Relaxed structures: Pm-3m Cu3Au(100) on Pnma BeAl2O4(101)

4 cells of Cu3Au(100) on 1 of BeAl2O4(101), with [011] along [010]; the film is strained by +3.6% and −1.7% in the plane and −1.4% along its normal. The learned potential PET-MAD placed the film on the substrate, for up to three pairs of terminations. DFT then relaxed up to 6 Å on each side of the interface, with the rest of the substrate held and the rest of the film rigid, and the same atoms of each slab alone.

The interface (40 Al, 16 Au, 20 Be, 48 Cu and 80 O atoms), relaxed in r2SCAN+rVV10:
204
Lattice="5.4603 0 0 0 10.3644 0 0 0 48" pbc="T T F"
Be 4.094 2.977 6.896
O 2.878 3.815 7.224
O 5.31 3.815 7.226
Be 1.362 6.545 7.628
O 1.364 8.084 7.585
O 4.094 8.642 7.646
O 4.095 1.707 7.896
Al 4.094 5.035 7.976
Al 4.095 10.342 8.17
O 1.365 1.666 8.432
O 0.03 6.17 8.4
O 2.697 6.17 8.398
Al 0.069 2.843 8.812
Al 2.662 2.843 8.811
Al 2.735 8.07 8.779
Al 5.454 8.07 8.779
O 4.094 3.918 9.438
O 2.802 9.923 9.355
O 5.388 9.922 9.357
O 1.365 3.943 9.658
Al 1.365 0.601 9.973
Al 1.365 5.741 10.048
O 1.364 7.635 10.075
O 4.095 7.92 10.158
Be 4.095 9.532 10.353
O 0.074 1.96 10.575
O 2.655 1.96 10.575
Be 4.096 4.647 10.815
Be 1.365 2.897 10.979
O 2.825 5.623 11.201
O 5.365 5.624 11.203
Be 1.365 8.312 11.507
O 1.365 9.991 11.594
O 4.095 10.26 11.702
Al 4.095 1.847 11.772
Al 4.095 7.041 11.808
O 4.095 3.668 12.128
O 1.365 3.556 12.402
O 0.083 8.037 12.52
O 2.647 8.037 12.52
Al 0 4.723 12.892
Al 2.73 4.723 12.892
Al 0 9.906 12.892
Al 2.73 9.906 12.892
O 2.813 1.41 13.264
O 5.377 1.41 13.264
O 4.095 5.891 13.382
O 1.365 5.779 13.656
Al 1.365 2.401 13.961
Al 1.365 7.603 14.001
O 1.365 9.54 14.104
O 4.095 9.822 14.192
Be 4.095 1.145 14.255
O 0.083 3.82 14.57
O 2.647 3.82 14.57
Be 4.095 6.576 14.782
Be 1.365 4.752 14.997
O 2.813 7.507 15.209
O 5.377 7.507 15.209
Be 1.365 10.182 15.524
O 1.365 1.505 15.586
O 4.095 1.788 15.675
Al 4.095 3.724 15.778
Al 4.095 8.926 15.818
O 4.095 5.548 16.122
O 1.365 5.436 16.396
O 0.083 9.918 16.514
O 2.647 9.918 16.514
Al 0 1.421 16.887
Al 2.73 1.421 16.887
Al 0 6.604 16.887
Al 2.73 6.604 16.887
O 2.813 3.29 17.259
O 5.377 3.29 17.259
O 4.095 7.771 17.376
O 1.365 7.659 17.651
Al 1.365 4.282 17.955
Al 1.365 9.483 17.995
O 1.365 1.055 18.098
O 4.095 1.338 18.187
Be 4.095 3.026 18.249
O 0.083 5.7 18.564
O 2.647 5.7 18.564
Be 4.095 8.456 18.776
Be 1.365 6.632 18.991
O 2.813 9.388 19.203
O 5.377 9.388 19.203
Be 1.365 1.698 19.518
O 1.365 3.385 19.58
O 4.095 3.668 19.669
Al 4.095 0.442 19.812
Al 4.095 5.605 19.772
O 4.095 7.429 20.116
O 1.365 7.317 20.391
O 0.083 1.433 20.508
O 2.647 1.433 20.508
Al 0 3.302 20.881
Al 2.73 3.302 20.881
Al 0 8.484 20.881
Al 2.73 8.484 20.881
O 2.813 5.17 21.253
O 5.377 5.17 21.253
O 4.095 9.651 21.37
O 1.365 9.539 21.645
Al 1.365 0.999 21.994
Al 1.365 6.16 21.956
O 1.365 2.947 22.091
O 4.095 3.227 22.199
Be 4.095 4.899 22.259
O 0.089 7.574 22.569
O 2.641 7.574 22.569
Be 4.095 10.336 22.772
Be 1.365 8.534 22.952
O 2.81 0.897 23.175
O 5.379 0.897 23.175
Be 1.364 3.615 23.491
O 1.364 5.274 23.6
O 4.094 5.571 23.693
Al 4.094 2.279 23.844
Al 4.095 7.483 23.762
O 4.094 9.284 24.098
O 1.364 9.238 24.325
O 0.082 3.298 24.5
O 2.646 3.298 24.5
Al 2.774 0.03 24.889
Al 5.415 0.03 24.889
Al 0.004 5.168 24.935
Al 2.724 5.168 24.935
O 4.095 1.165 25.341
O 2.795 7.045 25.359
O 5.393 7.046 25.358
O 1.364 1.074 25.615
Al 1.364 2.858 25.814
Al 1.364 8.144 25.801
O 1.364 4.723 26.091
O 4.094 5.075 26.164
Be 4.094 6.699 26.315
O 0.161 9.443 26.506
O 2.566 9.443 26.506
Be 1.363 0.064 26.918
Cu 1.361 4.239 28.043
Cu 4.091 4.261 27.978
Cu 0.115 2.052 28.237
Cu 2.601 2.051 28.238
Cu 2.838 9.052 28.368
Cu 5.338 9.05 28.365
Cu 2.79 6.547 28.5
Cu 5.386 6.547 28.5
Au 1.356 0.286 29.88
Cu 4.087 0.276 30.053
Au 4.088 2.862 30.141
Cu 1.357 2.871 30.246
Cu 1.358 8.023 30.179
Au 1.357 5.416 30.28
Cu 4.087 5.396 30.322
Au 4.088 8.009 30.277
Cu 0.002 1.514 31.95
Cu 2.712 1.514 31.95
Cu 2.728 4.101 32.045
Cu 5.447 4.101 32.045
Cu 0.032 9.368 31.959
Cu 2.683 9.368 31.959
Cu 0.006 6.742 32.059
Cu 2.709 6.742 32.059
Au 1.357 0.246 33.841
Cu 4.087 0.246 33.841
Cu 1.357 2.838 33.841
Au 4.087 2.838 33.841
Au 1.357 5.429 33.841
Cu 4.087 5.429 33.841
Cu 1.357 8.02 33.841
Au 4.087 8.02 33.841
Cu 2.722 1.542 35.678
Cu 5.452 1.542 35.678
Cu 2.722 4.133 35.678
Cu 5.452 4.133 35.678
Cu 2.722 6.724 35.678
Cu 5.452 6.724 35.678
Cu 2.722 9.315 35.678
Cu 5.452 9.315 35.678
Au 1.358 0.246 37.493
Cu 4.087 0.247 37.505
Cu 1.356 2.838 37.505
Au 4.088 2.837 37.493
Au 1.358 5.428 37.493
Cu 4.087 5.429 37.505
Cu 1.356 8.02 37.505
Au 4.088 8.02 37.493
Cu 2.721 1.544 39.331
Cu 5.458 1.545 39.331
Cu 2.728 4.136 39.331
Cu 5.451 4.135 39.331
Cu 2.721 6.726 39.331
Cu 5.458 6.727 39.331
Cu 2.728 9.319 39.331
Cu 5.451 9.317 39.331
Cu 4.09 0.247 41.023
Cu 1.36 2.838 41.023
Cu 4.09 5.429 41.023
Cu 1.36 8.02 41.023
Au 1.358 0.245 41.164
Au 4.088 2.837 41.164
Au 1.358 5.428 41.164
Au 4.088 8.019 41.164

The strained slab of Pm-3m Cu3Au(100) alone (16 Au and 48 Cu atoms), relaxed in r2SCAN+rVV10:
64
Lattice="5.4603 0 0 0 10.3644 0 0 0 25.92" pbc="T T F"
Cu 2.714 1.5 6.582
Cu 5.445 1.5 6.582
Cu 2.715 4.091 6.582
Cu 5.445 4.092 6.582
Cu 2.714 6.683 6.582
Cu 5.445 6.683 6.582
Cu 2.715 9.274 6.582
Cu 5.445 9.274 6.582
Au 1.349 0.205 8.346
Cu 4.08 0.205 8.343
Cu 1.349 2.796 8.343
Au 4.08 2.796 8.346
Au 1.349 5.387 8.346
Cu 4.08 5.387 8.343
Cu 1.349 7.978 8.343
Au 4.08 7.978 8.346
Cu 2.714 1.501 10.181
Cu 5.445 1.501 10.181
Cu 2.715 4.092 10.181
Cu 5.445 4.092 10.181
Cu 2.714 6.683 10.181
Cu 5.445 6.683 10.181
Cu 2.715 9.274 10.181
Cu 5.445 9.274 10.181
Au 1.35 0.206 12.018
Cu 4.08 0.206 12.018
Cu 1.35 2.797 12.018
Au 4.08 2.797 12.018
Au 1.35 5.388 12.018
Cu 4.08 5.388 12.018
Cu 1.35 7.979 12.018
Au 4.08 7.979 12.018
Cu 2.715 1.501 13.855
Cu 5.445 1.501 13.855
Cu 2.715 4.092 13.855
Cu 5.445 4.092 13.855
Cu 2.715 6.683 13.855
Cu 5.445 6.683 13.855
Cu 2.715 9.274 13.855
Cu 5.445 9.274 13.855
Au 1.35 0.205 15.67
Cu 4.079 0.206 15.682
Cu 1.349 2.797 15.682
Au 4.08 2.796 15.67
Au 1.35 5.388 15.67
Cu 4.079 5.388 15.682
Cu 1.349 7.979 15.682
Au 4.08 7.979 15.67
Cu 2.713 1.503 17.508
Cu 5.45 1.504 17.508
Cu 2.72 4.095 17.508
Cu 5.443 4.094 17.508
Cu 2.713 6.685 17.508
Cu 5.45 6.686 17.508
Cu 2.72 9.278 17.508
Cu 5.443 9.276 17.508
Cu 4.082 0.206 19.199
Cu 1.352 2.797 19.199
Cu 4.082 5.388 19.199
Cu 1.352 7.979 19.199
Au 1.35 0.204 19.341
Au 4.08 2.796 19.341
Au 1.35 5.387 19.341
Au 4.08 7.978 19.341

The interface (40 Al, 16 Au, 20 Be, 48 Cu and 80 O atoms), relaxed in r2SCAN+rVV10:
204
Lattice="5.4603 0 0 0 10.3644 0 0 0 48" pbc="T T F"
Be 4.094 2.977 6.845
O 2.878 3.815 7.173
O 5.31 3.815 7.175
O 1.364 8.084 7.534
Be 1.362 6.545 7.578
O 4.094 8.642 7.595
O 4.095 1.707 7.845
Al 4.094 5.035 7.926
Al 4.095 10.342 8.12
O 0.03 6.17 8.35
O 2.697 6.17 8.347
O 1.365 1.666 8.382
Al 2.735 8.07 8.729
Al 5.454 8.07 8.728
Al 0.069 2.843 8.761
Al 2.662 2.843 8.76
O 2.802 9.923 9.305
O 5.388 9.922 9.307
O 4.094 3.918 9.388
O 1.365 3.943 9.608
Al 1.365 0.601 9.923
Al 1.365 5.741 9.998
O 1.364 7.635 10.025
O 4.095 7.92 10.108
Be 4.095 9.532 10.302
O 0.074 1.96 10.525
O 2.655 1.96 10.524
Be 4.096 4.647 10.764
Be 1.365 2.897 10.928
O 2.825 5.623 11.151
O 5.365 5.624 11.152
Be 1.365 8.312 11.457
O 1.365 9.991 11.543
Al 4.095 1.847 11.721
O 4.095 10.26 11.651
Al 4.095 7.041 11.757
O 4.095 3.668 12.078
O 1.365 3.556 12.352
O 0.083 8.037 12.47
O 2.647 8.037 12.47
Al 0 4.723 12.842
Al 2.73 4.723 12.842
Al 0 9.906 12.842
Al 2.73 9.906 12.842
O 2.813 1.41 13.214
O 5.377 1.41 13.214
O 4.095 5.891 13.332
O 1.365 5.779 13.606
Al 1.365 2.401 13.91
Al 1.365 7.603 13.951
O 1.365 9.54 14.054
O 4.095 9.822 14.142
Be 4.095 1.145 14.204
O 0.083 3.82 14.519
O 2.647 3.82 14.519
Be 4.095 6.576 14.732
Be 1.365 4.752 14.946
O 2.813 7.507 15.159
O 5.377 7.507 15.159
O 1.365 1.505 15.536
Be 1.365 10.182 15.473
O 4.095 1.788 15.624
Al 4.095 3.724 15.727
Al 4.095 8.926 15.768
O 4.095 5.548 16.072
O 1.365 5.436 16.346
O 0.083 9.918 16.464
O 2.647 9.918 16.464
Al 0 1.421 16.836
Al 2.73 1.421 16.836
Al 0 6.604 16.836
Al 2.73 6.604 16.836
O 2.813 3.29 17.208
O 5.377 3.29 17.208
O 4.095 7.771 17.326
O 1.365 7.659 17.6
Al 1.365 4.282 17.904
Al 1.365 9.483 17.945
O 1.365 1.055 18.048
O 4.095 1.338 18.136
Be 4.095 3.026 18.198
O 0.083 5.7 18.513
O 2.647 5.7 18.513
Be 4.095 8.456 18.726
Be 1.365 6.632 18.94
O 2.813 9.388 19.153
O 5.377 9.388 19.153
Be 1.365 1.698 19.468
O 1.365 3.385 19.53
O 4.095 3.668 19.618
Al 4.095 5.605 19.721
Al 4.095 0.442 19.762
O 4.095 7.429 20.066
O 1.365 7.317 20.34
O 0.083 1.433 20.458
O 2.647 1.433 20.458
Al 0 3.302 20.83
Al 2.73 3.302 20.83
Al 0 8.484 20.83
Al 2.73 8.484 20.83
O 2.813 5.17 21.202
O 5.377 5.17 21.202
O 4.095 9.651 21.32
O 1.365 9.539 21.594
Al 1.367 1 21.935
Al 1.365 6.162 21.908
O 1.366 2.954 22.042
O 4.092 3.23 22.149
Be 4.092 4.903 22.212
O 0.091 7.571 22.513
O 2.641 7.575 22.521
Be 4.117 10.342 22.71
Be 1.363 8.533 22.906
O 2.822 0.901 23.108
O 5.39 0.903 23.121
Be 1.361 3.632 23.435
O 1.356 5.283 23.574
O 4.082 5.574 23.648
Al 4.102 7.483 23.699
Al 4.088 2.284 23.784
O 4.113 9.286 24.032
O 1.361 9.239 24.279
O 0.065 3.31 24.438
O 2.633 3.309 24.46
Al 2.793 0.029 24.79
Al 5.423 0.031 24.847
Al 2.705 5.175 24.919
Al 5.446 5.17 24.9
O 4.103 1.175 25.276
O 2.78 7.049 25.335
O 5.391 7.064 25.291
O 1.393 1.104 25.52
Al 1.32 2.868 25.73
Al 1.37 8.16 25.791
O 1.327 4.673 26.108
O 4.078 5.112 26.121
Be 4.109 6.707 26.219
O 2.628 9.462 26.387
O 0.215 9.48 26.508
Be 1.453 0.092 26.771
Cu 0.936 4.528 28.195
Au 0.705 1.955 28.335
Au 3.625 4.481 28.359
Cu 3.418 1.905 28.488
Au 0.566 7.064 28.462
Au 3.295 9.661 28.519
Cu 0.424 9.655 28.594
Cu 3.315 7.062 28.658
Cu 2.076 3.235 30.176
Cu 4.818 3.213 30.222
Cu 1.983 5.724 30.225
Cu 1.943 0.617 30.252
Cu 4.694 0.648 30.267
Cu 4.771 5.743 30.288
Cu 1.915 8.383 30.297
Cu 4.671 8.37 30.326
Au 0.646 1.918 32.079
Cu 3.363 1.913 32.066
Cu 0.659 4.486 32.082
Au 3.375 4.487 32.096
Au 0.623 7.073 32.112
Cu 3.336 7.073 32.072
Cu 0.598 9.685 32.091
Au 3.327 9.687 32.111
Cu 1.992 0.609 33.927
Cu 4.722 0.609 33.927
Cu 1.992 3.2 33.927
Cu 4.722 3.2 33.927
Cu 1.992 5.791 33.927
Cu 4.722 5.791 33.927
Cu 1.992 8.382 33.927
Cu 4.722 8.382 33.927
Au 0.627 1.904 35.764
Cu 3.357 1.904 35.764
Cu 0.627 4.495 35.764
Au 3.357 4.495 35.764
Au 0.627 7.087 35.764
Cu 3.357 7.087 35.764
Cu 0.627 9.678 35.764
Au 3.357 9.678 35.764
Cu 1.991 0.607 37.589
Cu 4.721 0.609 37.59
Cu 1.991 3.2 37.59
Cu 4.721 3.198 37.589
Cu 1.991 5.789 37.589
Cu 4.721 5.791 37.59
Cu 1.991 8.382 37.59
Cu 4.721 8.38 37.589
Au 0.627 1.902 39.423
Cu 3.355 1.903 39.441
Cu 0.625 4.494 39.441
Au 3.357 4.493 39.423
Au 0.627 7.085 39.423
Cu 3.355 7.085 39.441
Cu 0.625 9.676 39.441
Au 3.357 9.676 39.423
Cu 1.992 0.607 41.204
Cu 4.722 0.608 41.204
Cu 1.992 3.199 41.204
Cu 4.722 3.198 41.204
Cu 1.992 5.789 41.204
Cu 4.722 5.79 41.204
Cu 1.992 8.381 41.204
Cu 4.722 8.38 41.204

The strained slab of Pm-3m Cu3Au(100) alone (16 Au and 48 Cu atoms), relaxed in r2SCAN+rVV10:
64
Lattice="5.4603 0 0 0 10.3644 0 0 0 25.92" pbc="T T F"
Au 0.632 1.901 6.568
Au 3.362 4.492 6.568
Au 0.632 7.083 6.568
Au 3.362 9.674 6.568
Cu 3.362 1.901 6.69
Cu 0.632 4.492 6.69
Cu 3.362 7.083 6.69
Cu 0.632 9.674 6.69
Cu 1.997 0.605 8.39
Cu 4.727 0.605 8.39
Cu 1.997 3.197 8.39
Cu 4.727 3.196 8.39
Cu 1.997 5.787 8.39
Cu 4.727 5.788 8.39
Cu 1.997 8.379 8.39
Cu 4.727 8.379 8.39
Au 0.632 1.901 10.232
Cu 3.362 1.901 10.21
Cu 0.632 4.492 10.21
Au 3.362 4.492 10.232
Au 0.632 7.083 10.232
Cu 3.362 7.083 10.21
Cu 0.632 9.674 10.21
Au 3.362 9.674 10.232
Cu 1.997 0.606 12.064
Cu 4.727 0.606 12.064
Cu 1.997 3.197 12.064
Cu 4.727 3.197 12.064
Cu 1.997 5.788 12.064
Cu 4.727 5.788 12.064
Cu 1.997 8.379 12.064
Cu 4.727 8.379 12.064
Au 0.632 1.901 13.901
Cu 3.362 1.901 13.901
Cu 0.632 4.492 13.901
Au 3.362 4.492 13.901
Au 0.632 7.083 13.901
Cu 3.362 7.083 13.901
Cu 0.632 9.675 13.901
Au 3.362 9.675 13.901
Cu 1.996 0.604 15.726
Cu 4.727 0.606 15.726
Cu 1.997 3.197 15.726
Cu 4.726 3.195 15.726
Cu 1.996 5.786 15.726
Cu 4.727 5.788 15.726
Cu 1.997 8.379 15.726
Cu 4.726 8.377 15.726
Au 0.632 1.899 17.559
Cu 3.36 1.899 17.578
Cu 0.63 4.491 17.578
Au 3.363 4.49 17.559
Au 0.632 7.082 17.559
Cu 3.36 7.082 17.578
Cu 0.63 9.673 17.578
Au 3.363 9.673 17.559
Cu 1.997 0.604 19.341
Cu 4.727 0.605 19.341
Cu 1.997 3.196 19.341
Cu 4.728 3.195 19.341
Cu 1.997 5.786 19.341
Cu 4.727 5.787 19.341
Cu 1.997 8.378 19.341
Cu 4.728 8.377 19.341
